Relaxed point defects in MgCdSn2As4 (I-4)

Each is one defect in a periodic cell, named by the atoms that it adds and removes. Nearby atoms may have rearranged, and its site needn't be the most stable one. Unless it was free, the lattice is the bulk crystal's, which may come from another functional.

Ag in place of one Cd atom (AgAs64Cd15Mg16Sn32, atomic moments summing to 0.6 μB), relaxed in r2SCAN+rVV10:
128
Lattice="0 -12.1871 -11.9087 -12.1871 0 -11.9087 12.1871 0 -11.9087" pbc="T T T"
Sn -3.022 -12.165 -32.742
Sn 3.028 -12.163 -32.721
As 1.479 -10.638 -31.299
Sn 0.03 -12.175 -29.77
Mg 3.015 -9.16 -29.804
As -1.513 -10.645 -28.311
As 4.567 -10.637 -28.316
As 1.51 -7.641 -28.312
Cd -9.143 -12.184 -26.785
Sn -0.003 -9.141 -26.8
Sn 6.089 -9.145 -26.8
Cd 3.038 -6.094 -26.791
As -4.592 -10.65 -25.293
As 1.502 -10.652 -25.291
As 7.593 -10.652 -25.29
As -1.506 -7.628 -25.292
As 4.587 -7.63 -25.292
As 1.501 -4.549 -25.289
Mg -6.097 -12.185 -23.823
Sn 9.152 -9.159 -23.797
Sn -3.048 -9.14 -23.82
Sn 3.046 -9.142 -23.82
Mg 0.001 -6.093 -23.828
Sn 3.042 -3.041 -23.809
As -7.638 -10.694 -22.354
As -1.534 -10.687 -22.353
As 4.562 -10.685 -22.35
As 1.532 -7.596 -22.352
As 7.636 -7.59 -22.351
As -1.532 -4.591 -22.352
As 4.561 -4.595 -22.356
As 10.697 -10.648 -22.322
As -4.564 -7.598 -22.349
As 1.537 -1.492 -22.344
Cd -6.108 -9.148 -20.843
Cd -0.002 -9.141 -20.837
Cd 6.103 -9.134 -20.841
Sn -9.168 -6.117 -20.831
Sn -3.049 -6.093 -20.846
Sn 3.046 -6.093 -20.844
Sn 9.151 -6.114 -20.81
Cd -0.001 -3.037 -20.837
Cd 6.089 -3.045 -20.839
As 10.699 -7.639 -19.387
As -4.556 -10.676 -19.336
As 1.543 -10.677 -19.334
As 7.637 -10.673 -19.33
As -7.639 -7.609 -19.329
As -1.546 -7.603 -19.335
As 4.552 -7.602 -19.337
As -4.553 -4.582 -19.337
As 1.542 -4.582 -19.337
As 7.627 -4.58 -19.341
As -1.533 -1.5 -19.325
As 4.552 -1.509 -19.343
Mg -3.049 -9.143 -17.872
Mg 3.05 -9.14 -17.872
Mg 9.169 -9.125 -17.893
Sn -6.095 -6.096 -17.86
Sn 0.001 -6.094 -17.864
Sn 6.097 -6.091 -17.864
Sn 12.156 -6.108 -17.86
Mg -3.04 -3.046 -17.872
Mg 3.05 -3.043 -17.876
Sn -6.092 -0.001 -17.861
Sn 6.084 -0.001 -17.865
As -1.514 -10.639 -16.395
As 4.58 -10.643 -16.395
As -4.58 -7.64 -16.395
As 1.513 -7.642 -16.398
As 7.617 -7.645 -16.41
As -1.518 -4.554 -16.394
As -7.61 -4.548 -16.397
As 4.577 -4.548 -16.4
As 10.67 -4.535 -16.389
As 1.515 -1.561 -16.389
As -4.578 -1.549 -16.398
As 7.605 -1.545 -16.403
Sn -0.002 -9.139 -14.879
Sn 6.094 -9.135 -14.892
Cd -3.048 -6.099 -14.874
Cd 3.046 -6.092 -14.885
Cd 9.139 -6.093 -14.891
Sn -0.001 -3.059 -14.88
Sn -6.096 -3.047 -14.884
Sn 6.091 -3.045 -14.892
Cd -3.044 -0.002 -14.881
Cd 3.042 -0.001 -14.891
Cd 9.133 0.001 -14.887
As 1.509 -10.646 -13.377
As -1.511 -7.634 -13.374
As 4.589 -7.628 -13.383
As -4.592 -4.557 -13.378
As 1.503 -4.571 -13.369
As 7.6 -4.552 -13.385
As -7.599 -1.538 -13.379
As -1.505 -1.544 -13.378
As 4.582 -1.54 -13.383
As 10.678 -1.521 -13.372
Mg 0.001 -12.168 -11.897
Sn 3.034 -9.124 -11.889
Mg -6.089 -6.101 -11.913
Mg -0.002 -6.115 -11.892
Mg 6.098 -6.094 -11.921
Sn -3.045 -3.054 -11.899
Sn 3.045 -3.053 -11.904
Sn 9.14 -3.042 -11.906
Mg 0 -0.004 -11.917
Mg 6.089 -0.002 -11.92
As 1.49 -7.636 -10.409
As -1.54 -4.603 -10.433
As 4.552 -4.61 -10.44
As -4.563 -1.501 -10.444
As 1.529 -1.505 -10.439
As 7.634 -1.487 -10.439
Ag -0.009 -9.134 -8.932
Cd -0.004 -3.057 -8.925
Cd 6.091 -3.048 -8.931
Sn -3.051 0.001 -8.934
Sn 3.045 0 -8.936
As 1.529 -4.595 -7.416
As -1.546 -1.51 -7.427
As 4.549 -1.513 -7.428
Mg -3.052 -3.052 -5.966
Mg 3.04 -3.052 -5.964
Sn -0.003 0 -5.954
As 1.515 -1.543 -4.488
Sn -0.005 -3.034 -2.973

Mn in place of one Sn atom (As24Cd6Mg6MnSn11, charge +3, atomic moments summing to 2.5 μB), relaxed in r2SCAN+rVV10:
48
Lattice="3.0468 -9.1404 -5.9543 3.0468 9.1404 -5.9543 9.1404 -3.0468 5.9543" pbc="T T T"
Cd 6.087 -2.991 -8.927
As 7.693 -4.715 -7.595
As 10.626 -1.523 -7.45
As 4.55 -1.479 -7.379
As 7.689 1.539 -7.401
As 4.539 4.534 -7.388
Sn 6.115 -6.116 -6.036
Mg 9.119 -3.093 -6.033
Sn 6.085 6.07 -5.957
Mg 3.062 -3.048 -5.943
Sn 6.133 0.043 -5.94
Mg 3.103 3.022 -5.83
Mg 9.104 3.084 -5.834
As 7.628 -7.622 -4.513
As 4.609 -4.612 -4.503
As 10.666 -4.575 -4.484
As 7.632 -1.576 -4.493
As 13.694 -1.524 -4.485
As 10.677 1.504 -4.452
As 4.58 7.634 -4.496
As 4.765 1.606 -4.292
As 7.437 4.479 -4.346
Sn 6.102 -9.122 -3.022
Cd 3.05 -6.095 -2.979
Cd 9.114 -6.074 -2.975
Sn 6.105 -3.081 -3.003
Sn 12.179 -3.028 -2.998
Mn 6.114 3.059 -2.962
Cd 3.04 -0.009 -2.941
Cd 9.137 -0.031 -2.947
As 7.509 1.647 -1.598
As 10.693 -7.617 -1.468
As 4.61 -1.573 -1.468
As 1.459 1.536 -1.497
As 10.694 4.547 -1.49
As 7.567 -4.598 -1.42
As 10.727 -1.514 -1.407
Mg 6.103 0.034 -0.08
Sn 9.114 3.046 -0.069
Sn 9.126 -9.136 -0.043
Sn 9.141 -3.051 -0.025
Mg 12.169 6.092 -0.006
As 7.587 -1.512 1.414
As 10.664 -4.574 1.471
As 10.628 1.538 1.477
Sn 9.103 0.002 2.925
Sn 9.172 -6.114 2.969
Cd 6.115 -3.057 2.964

Mn in place of one Sn atom (As24Cd6Mg6MnSn11, charge +1, atomic moments summing to 2.5 μB), relaxed in r2SCAN+rVV10:
48
Lattice="3.0468 -9.1404 -5.9543 3.0468 9.1404 -5.9543 9.1404 -3.0468 5.9543" pbc="T T T"
Cd 6.088 -3.028 -8.941
As 7.706 -4.69 -7.567
As 10.639 -1.523 -7.454
As 4.564 -1.493 -7.393
As 7.667 1.537 -7.414
As 4.555 4.539 -7.413
Sn 6.119 -6.088 -6.008
Mg 3.061 -3.06 -5.954
Mg 9.125 -3.086 -6.022
Sn 12.174 -0.006 -5.965
Sn 6.132 0.026 -5.935
Mg 3.097 3.031 -5.857
Mg 9.112 3.063 -5.868
Sn 6.08 6.065 -5.949
As 7.62 -7.633 -4.525
As 4.608 -4.568 -4.51
As 10.663 -4.54 -4.49
As 7.623 -1.568 -4.489
As 13.696 -1.543 -4.496
As 10.675 1.533 -4.462
As 4.585 7.639 -4.494
As 7.437 4.446 -4.357
As 4.761 1.621 -4.329
Sn 6.105 -9.122 -2.991
Cd 3.068 -6.101 -2.992
Cd 9.124 -6.089 -2.985
Sn 6.107 -3.076 -2.975
Sn 12.19 -3.039 -2.977
Cd 3.037 0.016 -2.968
Cd 9.137 -0.019 -2.961
Sn 12.212 3.03 -2.964
Cd 9.144 6.064 -2.997
Mn 6.099 3.056 -2.949
As 7.505 1.646 -1.589
As 10.666 -7.617 -1.466
As 4.588 -1.566 -1.48
As 1.488 1.547 -1.492
As 10.687 4.542 -1.477
As 7.579 -4.591 -1.438
As 10.714 -1.514 -1.419
Mg 6.096 0.018 -0.072
Sn 9.137 -3.05 -0.009
Sn 9.103 3.045 -0.035
As 7.6 -1.506 1.434
As 10.664 -4.59 1.459
As 10.631 1.511 1.465
Sn 9.104 0.014 2.966
Mg 9.134 -3.042 5.942

Mn in place of one Sn atom (As24Cd6Mg6MnSn11, charge -1, atomic moments summing to 3.7 μB), loosely relaxed in r2SCAN+rVV10:
48
Lattice="3.0468 -9.1404 -5.9543 3.0468 9.1404 -5.9543 9.1404 -3.0468 5.9543" pbc="T T T"
Cd 6.184 -3.111 -8.908
Sn 9.141 0.001 -8.92
Cd 6.091 3.049 -8.893
As 7.756 -4.716 -7.458
As 4.577 -1.536 -7.449
As 10.66 -1.531 -7.44
As 7.655 1.516 -7.393
As 4.542 4.586 -7.382
Sn 6.112 -6.075 -5.969
Mg 9.122 -3.071 -5.987
Mg 3.051 -3.049 -5.965
Sn 12.166 0 -5.953
Sn 6.055 0.027 -5.942
Mg 3.1 2.971 -5.889
Mg 9.092 3.126 -5.886
Mg 3.049 9.13 -5.944
As 7.599 -7.662 -4.504
As 4.569 -4.559 -4.487
As 10.685 -4.554 -4.503
As 7.601 -1.544 -4.51
As 13.703 -1.534 -4.484
As 10.655 1.552 -4.481
As 4.6 7.622 -4.488
As 4.707 1.594 -4.39
As 7.485 4.493 -4.389
Cd 3.048 0.056 -3.066
Cd 9.129 -6.097 -3.008
Sn 12.19 -3.056 -2.99
Sn 6.082 -3.033 -2.989
Cd 9.068 0.039 -2.96
Mn 6.1 3.043 -2.971
Sn 12.188 3.037 -2.963
As 10.672 -7.63 -1.475
As 7.58 -4.567 -1.484
As 4.567 -1.509 -1.506
As 10.683 -1.517 -1.479
As 1.504 1.524 -1.466
As 7.495 1.653 -1.513
As 10.682 4.562 -1.47
Sn 3.109 -3.062 0.014
Sn 9.134 -3.049 -0.021
Mg 6.117 0.016 -0.048
Sn 9.136 3.012 -0.019
As 10.642 -4.6 1.455
As 7.628 -1.503 1.451
As 10.674 1.485 1.474
Cd 6.079 -3.094 2.898
Sn 9.144 -0.007 2.978

Mn in place of one Sn atom (As24Cd6Mg6MnSn11, charge -3, atomic moments summing to 3.8 μB), relaxed in r2SCAN+rVV10:
48
Lattice="3.0468 -9.1404 -5.9543 3.0468 9.1404 -5.9543 9.1404 -3.0468 5.9543" pbc="T T T"
Mg 6.11 0 -11.857
Cd 6.015 -3.007 -8.876
Cd 6.168 3 -8.857
As 7.619 -4.553 -7.416
As 10.636 -1.508 -7.423
As 4.548 4.572 -7.417
As 4.566 -1.462 -7.348
As 7.604 1.431 -7.334
Mg 3.071 -3.036 -5.99
Mn 6.083 -0.034 -5.968
Mg 9.086 3.017 -5.97
Sn 6.101 -6.07 -5.936
Mg 9.115 -3.025 -5.914
Sn 12.18 -0.005 -5.93
Mg 3.044 3.019 -5.924
As 7.526 -1.542 -4.571
As 4.65 1.508 -4.641
As 7.652 -7.659 -4.526
As 4.568 -4.544 -4.46
As 10.685 -4.539 -4.513
As 10.649 1.538 -4.464
As 7.57 4.537 -4.483
As 13.691 -1.549 -4.444
As 4.6 7.65 -4.422
Cd 3.116 0.089 -3.066
Cd 9.15 -6.085 -3.002
Sn 6.162 -3.033 -3
Cd 9.075 -0.096 -3.037
Sn 5.99 3.012 -3.023
Cd 9.119 6.092 -2.997
Sn 6.094 -9.054 -2.935
Sn 12.204 -3.108 -2.926
As 10.666 -7.628 -1.454
As 7.579 -4.604 -1.454
As 4.595 -1.533 -1.521
As 10.675 -1.532 -1.483
As 7.611 1.548 -1.532
As 10.703 4.589 -1.474
As 1.541 1.5 -1.439
Mg 6.139 -0.011 -0.067
Sn 9.145 -3.064 -0.025
Sn 3.046 -3.014 -0.001
Sn 9.146 3.036 -0.023
As 10.661 -4.593 1.467
As 7.646 -1.506 1.46
As 10.658 1.492 1.47
Sn 9.147 -6.093 2.982
Sn 9.16 -0.009 3.011

Mn in place of one Sn atom (As24Cd6Mg6MnSn11, charge -2, atomic moments summing to 4.4 μB), loosely relaxed in r2SCAN+rVV10:
48
Lattice="3.0468 -9.1404 -5.9543 3.0468 9.1404 -5.9543 9.1404 -3.0468 5.9543" pbc="T T T"
Mg 6.094 -0.001 -11.861
Cd 6.003 -2.997 -8.866
Cd 6.181 3.004 -8.862
As 7.633 -4.549 -7.422
As 10.641 -1.511 -7.433
As 4.556 4.569 -7.413
As 4.589 -1.428 -7.32
As 7.604 1.42 -7.332
Sn 6.095 -6.074 -5.958
Mg 3.086 -3.04 -6.004
Mg 9.102 3.018 -5.992
Mg 9.114 -3.008 -5.907
Mn 6.1 0 -5.942
Sn 12.186 -0.018 -5.939
Mg 3.065 3.015 -5.902
As 7.519 -1.516 -4.572
As 4.657 1.507 -4.584
As 7.618 -7.655 -4.527
As 4.576 -4.553 -4.475
As 10.678 -4.541 -4.508
As 10.662 1.536 -4.485
As 7.594 4.534 -4.487
As 13.698 -1.539 -4.443
As 4.588 7.632 -4.447
Cd 9.131 -6.088 -3.005
Sn 6.15 -3.03 -3.012
Cd 9.108 -0.097 -3.045
Cd 3.09 0.082 -3.04
Sn 6.011 3.032 -3.016
Cd 9.133 6.077 -2.981
Sn 6.077 -9.078 -2.943
Sn 12.218 -3.108 -2.931
As 10.671 -7.635 -1.472
As 7.593 -4.575 -1.456
As 4.585 -1.543 -1.507
As 10.698 -1.536 -1.474
As 1.495 1.526 -1.462
As 7.599 1.539 -1.535
As 10.697 4.552 -1.459
Mg 6.109 -0.007 -0.052
Sn 9.162 -3.061 -0.009
Sn 3.049 -3.029 0.007
Sn 9.115 3.03 -0.018
As 10.677 -4.603 1.469
As 7.628 -1.516 1.452
As 10.646 1.506 1.462
Sn 9.152 -6.108 2.976
Sn 9.134 -0.004 2.975

Mn in place of one Sn atom (As24Cd6Mg6MnSn11, atomic moments summing to 3.1 μB), relaxed in r2SCAN+rVV10:
48
Lattice="3.0468 -9.1404 -5.9543 3.0468 9.1404 -5.9543 9.1404 -3.0468 5.9543" pbc="T T T"
Cd 6.134 -3.058 -8.939
As 7.758 -4.67 -7.551
As 4.564 -1.53 -7.43
As 10.656 -1.503 -7.438
As 7.643 1.529 -7.378
As 4.558 4.545 -7.373
Sn 6.139 -6.075 -6.038
Mg 3.057 -3.063 -5.958
Mg 9.138 -3.076 -6.013
Mg 3.052 -9.123 -5.949
Sn 6.076 -0.001 -5.927
Mg 3.1 2.975 -5.851
Sn 6.117 6.073 -5.919
Mg 9.077 3.077 -5.827
As 7.608 -7.635 -4.527
As 4.604 -4.581 -4.519
As 10.674 -4.549 -4.499
As 7.606 -1.581 -4.496
As 13.696 -1.531 -4.485
As 4.599 7.655 -4.485
As 10.66 1.531 -4.442
As 4.7 1.538 -4.34
As 7.51 4.545 -4.315
Sn 6.1 -9.107 -2.964
Cd 3.066 -6.094 -2.967
Cd 9.117 -6.086 -2.995
Sn 6.089 -3.078 -2.975
Sn 12.189 -3.05 -2.982
Cd 3.002 -0.005 -3.039
Cd 9.105 -0.026 -2.955
Mn 6.101 3.032 -3.021
Sn 12.191 3.016 -2.93
As 7.514 1.657 -1.584
As 10.67 -7.613 -1.477
As 4.568 -1.546 -1.501
As 1.493 1.538 -1.499
As 10.695 4.577 -1.468
As 7.555 -4.604 -1.438
As 10.697 -1.535 -1.436
Mg 6.093 0.031 -0.09
Sn 9.127 -9.125 0.002
Sn 9.126 -3.069 -0.012
Sn 9.119 3.042 -0.046
As 7.632 -1.467 1.416
As 10.661 1.515 1.449
As 10.623 -4.636 1.459
Cd 6.124 -3.018 2.93
Sn 9.136 0.028 2.96
